Relaxed structures: amorphous SiO2/HfO2 with an oxide layer of 50% C and 50% Ga

Each slab has the added oxide between SiO2 below and HfO2 above. Learned potentials melted, quenched and relaxed it. DFT then relaxed only its middle, for up to 12 steps.

A slab (C4Ga4Hf24O110Si24), relaxed in r2SCAN:
166
Lattice="10.5 0 0 0 10.5 0 0 0 29" pbc="T T F"
O 6.755 5.609 5.068
O 3.919 6.022 5.059
O 9.316 6.219 5.076
O 10.026 8.776 5.075
O 8.464 3.611 5.243
O 1.366 6.71 5.241
O 8.96 0.891 5.457
Si 8.218 5.173 5.642
Si 10.4 7.28 5.643
Si 5.292 5.45 5.742
O 2.693 2.35 5.755
O 5.055 3.831 5.809
O 0.951 0.298 5.923
Si 9.948 10.167 5.925
Si 2.692 6.386 6.093
Si 8.991 2.382 6.162
O 4.995 1.237 6.45
Si 4.161 2.634 6.427
O 0.071 2.704 6.434
Si 1.38 1.749 6.521
O 3.12 7.67 6.987
O 5.401 6.365 7.109
O 5.299 9.043 7.061
O 2.547 5.173 7.186
O 8.339 5.241 7.261
O 10.437 7.407 7.274
O 9.418 9.768 7.423
O 8.08 2.36 7.516
Si 5.199 0.071 7.576
Si 4.609 7.704 7.644
O 3.86 3.095 7.949
O 1.715 1.569 8.084
O 6.625 0.3 8.284
Si 9.597 8.398 8.273
Si 3.162 4.442 8.514
O 8.208 7.57 8.543
O 3.906 0.121 8.554
Si 8.342 5.941 8.702
Si 7.579 1.511 8.802
O 1.699 4.163 9.204
Si 2.754 1.035 9.255
O 9.797 5.563 9.336
O 4.491 7.724 9.257
O 7.071 5.464 9.537
O 4.096 5.2 9.57
O 8.826 0.941 9.701
O 6.787 2.567 9.769
O 10.123 8.449 9.804
Si 0.345 4.504 9.995
O 3.361 2.221 10.227
O 9.96 3.186 10.235
O 1.997 0.052 10.355
Si 4.206 6.602 10.4
Si 9.434 1.834 10.931
Si 6.977 5.859 11.101
O 6.113 9.868 11.099
O 2.846 6.884 11.225
Si 9.499 7.939 11.241
Si 6.809 2.852 11.377
O 0.818 5.108 11.399
O 5.535 6.575 11.358
O 8.287 6.813 11.389
O 0.194 1.25 11.76
Si 3.791 2.467 11.798
O 6.975 4.418 11.844
Si 1.638 0.5 11.879
O 8.17 2.13 11.93
O 5.406 2.277 11.949
Si 1.561 6.343 12.118
O 0.36 7.509 12.099
O 9.012 9.238 12.058
C 5.592 9.622 12.103
O 2.93 1.262 12.503
O 3.339 3.803 12.543
O 5.055 9.364 13.098
O 1.367 10.053 13.215
Ga 10.155 9.281 13.432
O 1.974 5.943 13.589
O 9.693 4.578 13.887
O 6.716 1.206 14.392
Hf 2.717 4.223 14.439
C 8.756 5.035 14.395
O 4.699 6.121 14.496
O 9.827 0.372 14.607
Ga 1.091 0.942 14.785
O 1.557 2.651 14.819
O 9.775 8.15 14.849
O 7.817 5.483 14.914
C 5.406 6.946 14.907
C 7.279 1.89 15.136
O 4.325 3.38 15.282
O 6.11 7.767 15.312
O 7.804 2.6 15.902
Hf 9.601 9.546 16.127
O 2.168 5.465 16.197
O 1.196 10.296 16.327
O 7.834 10.132 16.697
Ga 4.626 2.776 16.889
Hf 1.428 6.351 17.649
O 3.131 2.11 17.802
O 10.349 8.616 17.9
O 5.046 8.909 17.915
O 5.721 1.601 18.047
O 5.213 4.248 17.951
O 0.16 4.775 18.051
Hf 6.726 9.896 18.276
Hf 1.437 9.983 18.307
O 0.566 1.459 18.359
O 2.393 8.068 18.483
Hf 1.62 3.251 18.627
Ga 6.769 3.53 18.747
O 2.555 5.239 18.85
O 7.585 8.162 18.863
O 8.422 2.813 19.009
O 7.56 5.168 19.204
Hf 4.125 8.558 19.538
O 2.982 10.399 19.508
Hf 4.262 1.482 19.607
O 8.261 10.46 19.589
Hf 9.576 1.41 19.726
Hf 4.297 4.858 19.695
Hf 9.377 4.868 19.652
Hf 9.264 8.51 19.68
O 10.267 6.7 20.04
O 2.992 3.097 20.079
O 4.916 6.715 20.088
O 0.253 10.069 20.117
O 5.444 10.229 20.148
O 0.209 3.241 20.209
O 5.574 3.172 20.227
O 4.216 1.438 21.821
O 9.467 1.443 21.818
O 4.22 4.939 21.821
O 9.47 4.944 21.82
O 4.222 8.444 21.824
O 9.473 8.437 21.821
O 1.491 1.438 22.014
O 6.741 1.439 22.017
O 1.495 4.939 22.016
O 6.745 4.94 22.015
O 1.5 8.438 22.015
O 6.747 8.437 22.017
Hf 0.377 3.189 22.302
Hf 5.627 3.19 22.305
Hf 0.379 6.689 22.305
Hf 5.631 6.688 22.305
Hf 0.38 10.187 22.301
Hf 5.628 10.187 22.306
Hf 2.962 1.437 23.403
Hf 8.212 1.439 23.402
Hf 2.963 4.936 23.405
Hf 8.214 4.939 23.404
Hf 2.966 8.437 23.406
Hf 8.216 8.438 23.405
O 1.813 3.186 23.831
O 4.254 3.188 23.773
O 7.064 3.19 23.832
O 9.504 3.191 23.771
O 1.816 6.689 23.834
O 4.257 6.686 23.774
O 7.067 6.688 23.834
O 9.508 6.689 23.776
O 1.815 10.187 23.83
O 4.257 10.19 23.779
O 7.066 10.187 23.831
O 9.506 10.191 23.769

A slab (C4Ga4Hf24O110Si24), relaxed in r2SCAN:
166
Lattice="10.5 0 0 0 10.5 0 0 0 30" pbc="T T F"
O 10.09 9.16 5.491
O 9.346 1.275 5.575
O 10.116 6.56 5.561
O 9.196 4.045 5.707
O 2.081 8.043 5.801
Si 0.441 7.893 6.073
O 7.469 5.895 6.241
Si 9.2 10.285 6.267
Si 9.087 5.543 6.352
O 4.703 9.292 6.391
O 7.614 9.796 6.364
Si 9.341 2.633 6.496
O 4.55 5.86 6.548
O 5.853 1.203 6.558
Si 3.198 8.731 6.873
Si 6.062 10.117 6.903
O 5.995 3.833 7.019
Si 6.083 5.442 7.015
O 0.166 2.857 7.398
Si 6.465 2.39 7.501
O 8.076 2.392 7.476
O 2.293 9.936 7.467
Si 3.392 6.002 7.749
O 0.282 7.858 7.714
O 10.027 10.475 7.672
O 1.754 5.787 7.816
O 9.614 5.577 7.929
O 3.493 7.612 8.026
Si 1.002 10.329 8.367
O 6.267 6.156 8.458
Si 0.398 6.431 8.525
O 6.15 9.936 8.519
O 3.85 4.76 8.719
O 1.461 1.271 8.948
Si 0.568 2.601 8.94
O 6.029 2.026 9.018
O 1.477 3.765 9.627
Si 6.261 0.546 9.739
O 0.897 9.38 9.652
O 9.775 2.303 9.897
Si 2.869 4.501 10.022
Si 6.543 6.159 10.025
O 0.199 6.53 10.104
O 7.752 0.567 10.418
O 6.151 4.666 10.521
O 5.427 7.211 10.523
O 2.562 6.002 10.647
O 7.905 6.591 10.832
O 5.115 0.138 10.862
Si 9.071 1.352 11.022
O 3.738 3.632 11.081
Si 1.004 9.754 11.209
Si 1.244 6.702 11.336
O 10.229 0.255 11.547
O 2.472 10.414 11.523
Si 5.114 4.256 11.699
O 1.125 8.244 11.861
Si 4.008 10.012 11.874
Si 5.098 7.16 12.105
O 8.512 2.347 12.19
O 4.076 8.416 12.185
O 4.646 5.628 12.461
Si 7.891 6.555 12.503
O 5.948 3.185 12.573
O 1.006 5.795 12.664
O 7.913 4.949 12.834
O 6.487 7.312 12.934
Si 7.526 3.369 13.013
O 9.033 7.337 13.296
O 4.242 0.158 13.398
Si 1.443 6.013 14.201
O 3.581 3.163 14.468
C 3.663 10.107 14.455
O 7.61 3.046 14.579
O 2.989 6.195 14.583
O 3.995 8.924 14.791
Ga 9.573 7.907 14.942
O 0.929 4.593 14.972
O 0.833 7.304 14.951
O 2.835 0.314 15.09
O 9.937 9.768 15.058
O 9.307 5.162 15.444
C 3.152 2.87 15.482
C 10.277 4.36 15.538
Ga 2.864 7.642 15.729
O 7.935 10.366 15.798
C 9.214 10.471 15.855
O 10.145 3.268 16.169
Hf 7.654 4.028 16.286
O 6 4.981 16.347
O 2.711 2.581 16.541
O 8.942 7.579 16.612
O 9.801 0.727 16.715
O 4.809 0.635 16.799
O 2.108 8.887 16.862
O 7.653 2.189 17.196
Hf 2.925 0.12 17.255
Hf 6.665 0.492 17.347
O 3.499 6.891 17.34
Ga 4.845 5.685 17.498
Hf 9.655 2.384 18.065
O 8.427 4.196 18.275
O 1.425 1.155 18.438
O 3.907 4.251 18.415
O 7.829 9.547 18.41
Hf 9.266 7.993 18.453
O 0.458 9.178 18.66
O 3.758 9.508 18.723
O 0.693 3.687 18.753
O 0.465 6.697 18.88
Hf 2.233 7.999 18.887
Hf 2.586 2.853 18.96
O 5.708 6.076 19.12
O 6.253 0.968 19.281
O 9.347 1.267 19.696
O 8.293 6.827 19.686
O 3.61 1.495 19.821
Hf 7.67 5.05 19.999
Hf 0.729 5.202 20.14
O 2.688 6.454 20.111
Hf 0.556 10.447 20.135
Hf 4.31 5.214 20.234
Hf 7.67 10.416 20.232
Ga 4.579 10.496 20.155
O 2.14 9.234 20.629
O 2.446 3.958 20.652
O 5.962 4.084 20.728
O 9.466 4.329 20.706
O 9.42 9.316 20.681
O 5.952 9.374 20.734
O 0.683 0.014 22.323
O 4.194 0.009 22.327
O 7.694 0.013 22.325
O 0.678 5.262 22.32
O 4.194 5.259 22.322
O 7.682 5.264 22.323
O 0.683 2.738 22.514
O 4.186 2.733 22.511
O 7.684 2.737 22.516
O 0.689 7.989 22.509
O 4.191 7.986 22.515
O 7.69 7.987 22.52
Hf 2.435 3.852 22.801
Hf 5.935 3.856 22.806
Hf 9.432 3.857 22.804
Hf 2.439 9.104 22.806
Hf 5.942 9.104 22.809
Hf 9.439 9.108 22.807
Hf 0.684 1.271 23.905
Hf 4.187 1.271 23.906
Hf 7.686 1.271 23.906
Hf 0.685 6.522 23.9
Hf 4.188 6.518 23.903
Hf 7.688 6.519 23.907
O 2.435 2.421 24.331
O 5.932 2.422 24.335
O 9.434 2.423 24.333
O 2.436 5.229 24.265
O 5.937 5.229 24.279
O 9.433 5.23 24.276
O 2.436 7.669 24.331
O 5.936 7.671 24.337
O 9.442 7.672 24.333
O 2.436 10.48 24.274
O 5.943 10.481 24.278
O 9.439 10.48 24.28

A slab (C4Ga4Hf24O110Si24), relaxed in r2SCAN:
166
Lattice="10.5 0 0 0 10.5 0 0 0 29" pbc="T T F"
O 8.869 8.301 5.029
O 10.175 5.834 5.15
O 0.759 0.532 5.286
O 0.396 3.266 5.332
O 6.502 7.397 5.276
O 6.655 10.052 5.279
O 6.299 2.237 5.415
O 8.28 4 5.43
O 0.887 8.255 5.591
Si 10.03 7.358 5.717
Si 7.415 8.677 5.673
Si 9.808 4.388 5.824
O 5.803 4.938 5.828
Si 6.811 3.659 6.022
Si 0.844 1.93 6.137
Si 6.358 0.833 6.26
Si 0.954 9.727 6.272
Si 6.037 6.415 6.471
O 2.39 1.992 6.7
O 2.43 9.941 6.94
O 4.859 0.7 6.976
O 4.779 7.23 7.113
O 7.738 0.859 7.159
O 10.222 1.77 7.336
O 9.678 7.114 7.28
O 7.6 8.695 7.315
O 10.159 9.803 7.294
Si 3.263 0.778 7.41
O 9.866 4.404 7.439
O 6.827 3.411 7.618
O 7.197 6.24 7.63
Si 9.21 0.554 7.806
Si 8.287 7.394 8.048
O 2.878 5.903 8.18
O 4.265 3.652 8.437
O 1.685 3.675 8.509
Si 3.914 7.117 8.456
Si 0.156 4.073 8.762
Si 5.897 3.417 8.936
Si 2.986 4.483 8.934
O 2.906 8.358 8.865
O 3.133 0.996 9.005
O 8.738 0.41 9.377
O 10.072 2.836 9.604
O 8.528 7.584 9.62
O 6.671 2.115 9.732
O 0.063 5.364 9.731
O 4.623 6.801 9.897
O 6.088 4.604 10.006
O 0.428 8.58 10.164
Si 2.053 8.531 10.259
Si 7.889 1.254 10.501
O 3.065 4.757 10.53
Si 2.838 0.939 10.597
Si 9.558 7.991 10.839
O 8.438 4.448 10.983
O 2.599 9.887 10.978
O 1.471 1.722 11.055
Si 0.017 2.464 11.122
Si 3.6 6.201 11.077
Si 9.883 5.138 11.195
O 2.365 7.249 11.181
O 4.201 1.551 11.287
Si 6.894 4.552 11.426
O 9.105 1.71 11.53
O 6.82 0.62 11.707
O 9.839 6.649 11.768
O 8.868 9.102 11.768
O 0.196 3.898 11.931
Si 5.588 1.75 12.112
O 6.292 3.202 12.138
O 6.923 5.806 12.387
O 4.193 6.046 12.522
Ga 7.686 9.47 13.039
Ga 5.675 6.733 13.246
O 6.226 8.479 13.48
O 5.115 1.52 13.648
O 0.536 1.492 13.76
C 0.943 2.401 14.364
C 5.646 0.999 14.761
O 8.02 9.888 14.764
O 1.39 3.317 14.926
O 5.378 6.634 15.038
O 5.117 10.424 15.108
O 6.594 1.617 15.324
O 0.187 5.901 15.398
C 1.32 6.117 15.397
O 2.466 6.364 15.38
Hf 6.059 8.597 15.715
Hf 8.257 0.629 16.382
O 9.823 1.896 16.365
O 3.855 3.877 16.364
Hf 4.512 5.719 16.587
O 7.344 7.531 16.718
O 4.558 7.955 17.179
O 6.656 9.952 17.183
O 3.529 0.183 17.356
C 2.38 0.543 17.698
O 2.001 1.766 17.802
Hf 10.156 3.086 17.945
O 7.872 1.817 17.999
O 9.122 9.95 17.965
O 1.579 10.045 18.027
O 5.637 4.882 18.069
O 3.252 5.743 18.105
Hf 3.293 3.466 18.182
O 1.343 4.196 18.296
O 8.598 4.374 18.322
Hf 7.511 8.549 18.404
Hf 3.301 8.741 18.589
Hf 6.741 3.221 18.83
O 1.453 7.693 18.808
Ga 0.054 8.917 18.822
O 4.856 2.265 18.89
O 9.249 7.514 18.912
O 10.079 2.139 19.582
O 6.759 7.079 19.577
Hf 1.831 5.849 19.684
Hf 8.697 0.771 19.82
Hf 8.619 5.821 19.77
Hf 5.095 5.985 19.826
Ga 5.417 0.739 20.005
O 3.641 7.309 20.035
O 6.957 9.909 20.027
O 3.964 10.007 19.952
O 3.467 4.522 20.196
O 10.47 5.192 20.235
O 6.992 1.955 20.344
O 6.894 4.658 20.303
O 10.181 9.865 20.306
O 1.709 0.61 21.894
O 5.212 0.605 21.894
O 8.717 0.609 21.898
O 1.713 5.861 21.906
O 5.215 5.856 21.903
O 8.72 5.858 21.902
O 1.716 3.333 22.102
O 5.212 3.329 22.092
O 8.717 3.332 22.097
O 1.716 8.58 22.094
O 5.218 8.578 22.088
O 8.721 8.581 22.092
Hf 3.465 4.447 22.39
Hf 6.965 4.446 22.383
Hf 10.467 4.449 22.391
Hf 3.467 9.695 22.374
Hf 6.968 9.696 22.377
Hf 10.468 9.7 22.38
Hf 1.714 1.858 23.484
Hf 5.213 1.858 23.479
Hf 8.715 1.86 23.484
Hf 1.717 7.114 23.489
Hf 5.218 7.112 23.484
Hf 8.719 7.112 23.485
O 3.462 0.564 23.845
O 6.964 0.565 23.85
O 10.465 0.567 23.855
O 3.466 3.006 23.917
O 6.961 3.006 23.907
O 10.464 3.009 23.916
O 3.467 5.819 23.86
O 6.97 5.816 23.855
O 10.466 5.819 23.864
O 3.47 8.261 23.907
O 6.968 8.258 23.906
O 10.468 8.263 23.912

A slab (C4Ga4Hf24O110Si24), relaxed in r2SCAN:
166
Lattice="10.5 0 0 0 10.5 0 0 0 29" pbc="T T F"
O 4.819 0.511 5.05
O 2.461 5.691 5.214
O 5.513 8.206 5.202
O 1.726 8.403 5.317
O 7.354 10.024 5.318
O 10.147 10.12 5.29
O 2.208 0.648 5.378
O 3.628 3.132 5.404
O 5.112 5.533 5.391
O 7.657 6.452 5.355
O 10.402 6.494 5.584
Si 5.764 9.775 5.645
Si 3.611 1.467 5.727
Si 3.704 4.766 5.817
Si 6.106 6.777 5.794
Si 1.202 9.896 5.797
Si 1.471 6.856 5.851
Si 8.765 9.824 6.135
Si 8.962 6.721 6.326
O 8.879 8.307 6.731
O 8.666 0.412 7.324
O 3.866 1.414 7.327
O 5.441 9.821 7.252
O 3.632 4.993 7.437
O 6.324 6.992 7.399
O 1.096 9.805 7.401
O 8.414 3.063 7.472
O 1.766 6.825 7.461
O 8.94 5.704 7.606
Si 5.03 0.634 8.144
Si 7.987 1.631 8.121
O 6.371 1.542 8.194
Si 3.048 6.274 8.282
Si 8.961 4.293 8.402
O 4.09 7.516 8.48
O 0.04 3.918 8.763
Si 5.658 7.455 8.814
Si 1.009 10.221 8.965
O 1.032 1.351 9.075
O 8.604 1.522 9.586
O 7.819 4.34 9.604
O 5.986 8.835 9.584
O 4.611 0.458 9.681
Si 0.834 2.838 9.735
O 2.179 9.338 9.716
O 2.991 5.624 9.753
O 10.195 9.774 9.821
O 5.995 6.421 10.016
O 2.374 3.185 10.127
O 5.072 3.841 10.518
Si 3.452 4.3 10.602
Si 5.255 9.83 10.656
Si 6.752 3.984 10.829
O 10.311 2.877 11.009
Si 8.914 2.03 11.077
Si 2.394 8.961 11.299
Si 10.091 9.898 11.449
O 7.519 2.721 11.557
O 3.966 9.357 11.554
O 6.507 10.227 11.594
Si 6.117 6.514 11.655
O 2.261 7.429 11.873
O 8.994 8.849 11.948
O 9.371 0.769 11.964
O 6.845 5.12 11.977
O 1.128 9.738 12.021
O 2.987 4.765 12.107
O 4.687 6.625 12.349
O 6.866 7.739 12.288
Si 7.481 9.205 12.466
Si 3.16 6.294 12.623
O 7.411 9.779 13.937
O 0.1 2.317 14.032
O 2.916 6.443 14.257
O 9.556 7.128 14.565
O 3.827 9.349 14.585
O 2.205 1.94 14.771
C 0.923 1.838 14.859
O 9.914 9.276 14.948
C 4.409 10.305 14.877
O 3.28 4.448 15.128
O 8.097 4.352 15.119
O 4.994 0.77 15.184
C 10.165 8.066 15.235
C 3.306 5.738 15.326
Hf 9.117 2.783 15.565
Ga 9.278 5.636 15.589
O 7.87 1.319 15.777
Hf 8.072 9.849 15.78
O 0.406 1.282 15.914
O 0.171 4.398 15.947
Ga 2.92 2.979 16.144
O 0.45 7.728 16.176
O 6.921 8.246 16.163
O 3.636 6.294 16.372
O 4.148 2.42 17.368
O 9.194 5.936 17.437
O 9.546 10.045 17.515
O 9.537 2.756 17.645
O 1.697 2.93 17.628
O 4.538 9.912 17.701
Hf 5.893 8.272 17.817
O 7.026 10.109 17.776
O 6.703 2.99 17.917
O 1.611 9.782 17.89
Hf 0.394 1.006 18.026
Hf 0.312 4.617 17.981
O 6.504 6.261 17.98
Ga 0.573 8.163 18.048
Hf 5.645 1.153 18.095
O 1.353 6.38 18.053
Ga 5.861 4.594 18.33
O 4.165 4.632 18.982
O 4.179 7.833 18.998
O 9.536 8.043 19.14
Hf 3.062 2.805 19.238
Hf 8.255 6.334 19.181
Hf 3.138 9.752 19.209
Hf 8.294 2.851 19.307
Hf 2.913 6.32 19.288
Hf 8.428 9.873 19.256
O 9.475 4.589 19.521
O 4.299 1.141 19.576
O 9.55 1.1 19.56
O 1.755 1.159 19.631
O 7.032 8.2 19.615
O 6.998 1.137 19.737
O 1.748 4.467 19.721
O 7.012 4.588 19.826
O 1.807 8.133 19.791
O 2.923 2.844 21.378
O 8.176 2.845 21.396
O 2.919 6.343 21.377
O 8.171 6.348 21.395
O 2.924 9.857 21.379
O 8.18 9.854 21.396
O 0.394 2.845 21.582
O 5.65 2.847 21.588
O 0.391 6.344 21.579
O 5.645 6.349 21.582
O 0.396 9.846 21.584
O 5.651 9.85 21.587
Hf 1.511 1.097 21.864
Hf 6.765 1.098 21.881
Hf 1.507 4.595 21.862
Hf 6.761 4.597 21.878
Hf 1.506 8.095 21.86
Hf 6.76 8.098 21.879
Hf 4.17 2.846 22.969
Hf 9.428 2.842 22.979
Hf 4.169 6.346 22.966
Hf 9.425 6.343 22.978
Hf 4.173 9.85 22.967
Hf 9.43 9.845 22.979
O 2.88 1.101 23.339
O 2.876 4.598 23.335
O 2.877 8.099 23.329
O 0.077 1.094 23.399
O 5.32 1.097 23.401
O 8.134 1.097 23.357
O 0.073 4.594 23.396
O 5.316 4.599 23.396
O 8.13 4.596 23.352
O 0.073 8.091 23.394
O 5.315 8.097 23.397
O 8.13 8.097 23.352

A slab (C4Ga4Hf24O110Si24), relaxed in r2SCAN:
166
Lattice="10.5 0 0 0 10.5 0 0 0 29" pbc="T T F"
O 3.032 5.545 5.038
O 3.666 2.724 5.115
O 1.016 7.548 5.073
O 8.821 7.913 5.339
O 10.329 9.98 5.263
O 4.324 0.111 5.5
O 6.169 8.656 5.463
O 1.853 0.997 5.646
O 6.963 6.157 5.703
Si 2.386 6.914 5.72
O 3.54 8.05 5.701
Si 10.304 8.427 5.742
O 9.912 2.078 5.76
Si 3.625 4.202 5.804
Si 3.38 1.358 5.967
Si 7.364 7.682 6.007
Si 4.714 9.126 6.044
Si 0.332 0.782 6.082
O 7.902 3.769 6.191
O 5.187 4.408 6.172
O 10.488 4.592 6.483
Si 6.7 4.818 6.549
Si 9.413 3.357 6.627
O 2.556 3.998 7.028
O 1.871 6.428 7.204
Si 1.29 4.928 7.44
O 10.494 8.426 7.372
O 3.558 1.579 7.574
O 7.48 7.823 7.606
O 4.841 9.188 7.646
O 0.295 0.471 7.685
O 9.469 2.91 8.188
O 6.757 5.049 8.16
Si 10.331 9.633 8.461
O 4.723 3.605 8.788
O 5.53 1.1 8.944
Si 4.257 2.094 8.892
O 0.909 4.519 8.948
Si 5.151 10.027 8.957
Si 7.617 8.44 9.106
O 8.856 9.481 9.073
Si 5.834 4.608 9.432
Si 10.311 3.442 9.483
O 6.442 9.395 9.578
O 0.777 9.338 9.757
O 3.837 9.726 9.823
O 5.23 5.963 10.093
O 3.299 1.861 10.156
O 0.461 2.186 10.285
O 7.449 7.312 10.273
O 6.58 3.792 10.638
O 9.524 4.27 10.648
Si 6.031 7.005 11.085
Si 0.876 9.249 11.371
Si 3.911 9.348 11.385
O 6.822 1.419 11.649
O 4.979 8.162 11.557
Si 3.594 1.691 11.74
Si 0.669 1.718 11.833
O 2.408 8.965 11.806
O 0.288 0.159 11.964
Si 6.224 2.918 11.969
O 4.616 2.854 12.141
O 0.139 7.988 12.084
O 4.229 0.251 12.155
Si 9.975 4.392 12.198
O 7.498 9.859 12.227
C 7.513 0.539 12.436
O 2.155 1.919 12.415
O 0.713 5.428 12.424
O 6.417 6.287 12.456
O 10.289 2.815 12.722
O 8.795 4.68 13.217
Si 0.595 6.876 13.184
O 8.214 1.145 13.359
O 6.717 3.449 13.402
Hf 6.988 5.529 14.131
O 1.977 7.25 14.082
O 9.998 6.729 14.332
Hf 8.512 2.81 14.402
O 1.963 3.76 14.955
O 0.821 8.976 14.952
C 1.757 8.16 15.073
Ga 9.271 8.237 15.149
O 7.76 6.947 15.242
O 8.391 9.733 15.326
O 5.403 4.921 15.405
O 8.058 4.383 15.554
C 2.303 4.468 15.804
O 9.707 2.156 15.927
O 7.062 1.901 15.963
O 2.549 8.091 16.072
Ga 8.471 0.667 16.289
C 5.375 5.342 16.607
Hf 9.001 5.763 16.599
O 2.64 5.176 16.662
O 5.399 6.579 16.85
O 9.902 7.575 16.815
Ga 6.651 2.614 17.624
O 5.324 4.454 17.606
O 10.443 4.661 17.633
Ga 9.752 2.786 17.764
O 7.697 6.274 17.938
O 4.609 9.32 18.024
O 8.709 0.983 18.076
O 8.074 3.621 18.184
Hf 2.765 8.33 18.164
O 1.068 9.59 18.185
O 7.948 8.864 18.409
Hf 6.136 7.784 18.472
Hf 10.035 8.201 18.688
O 1.334 7.024 18.793
O 6.155 1.296 18.885
O 0.457 2.092 18.9
O 4.043 6.949 18.931
O 3.027 1.375 19.384
Hf 0.766 5.213 19.534
Hf 4.525 0.17 19.571
Hf 1.258 0.513 19.622
Hf 7.866 10.491 19.569
Hf 4.567 5.205 19.675
Hf 7.933 5.162 19.657
O 9.594 6.582 19.772
O 2.684 4.487 20.004
O 6.284 6.534 19.951
O 6.205 4.034 20.142
O 2.835 9.366 20.058
O 6.181 9.386 20.125
O 9.754 9.717 20.108
O 9.68 4.112 20.195
O 0.972 0.114 21.757
O 4.48 0.116 21.752
O 7.982 0.11 21.761
O 0.969 5.361 21.758
O 4.478 5.361 21.754
O 7.974 5.36 21.757
O 0.973 2.837 21.946
O 4.476 2.839 21.947
O 7.973 2.832 21.947
O 0.977 8.089 21.949
O 4.481 8.091 21.937
O 7.983 8.086 21.949
Hf 2.724 3.957 22.239
Hf 6.227 3.957 22.241
Hf 9.722 3.956 22.239
Hf 2.73 9.208 22.235
Hf 6.234 9.209 22.236
Hf 9.73 9.209 22.247
Hf 0.975 1.372 23.338
Hf 4.477 1.374 23.336
Hf 7.975 1.372 23.342
Hf 0.974 6.623 23.338
Hf 4.477 6.626 23.331
Hf 7.976 6.621 23.339
O 2.731 0.084 23.703
O 6.228 0.085 23.705
O 9.73 0.083 23.718
O 2.725 5.336 23.703
O 6.227 5.335 23.709
O 9.724 5.332 23.709
O 2.724 2.525 23.766
O 6.225 2.526 23.77
O 9.724 2.524 23.767
O 2.73 7.775 23.76
O 6.225 7.776 23.761
O 9.727 7.774 23.774
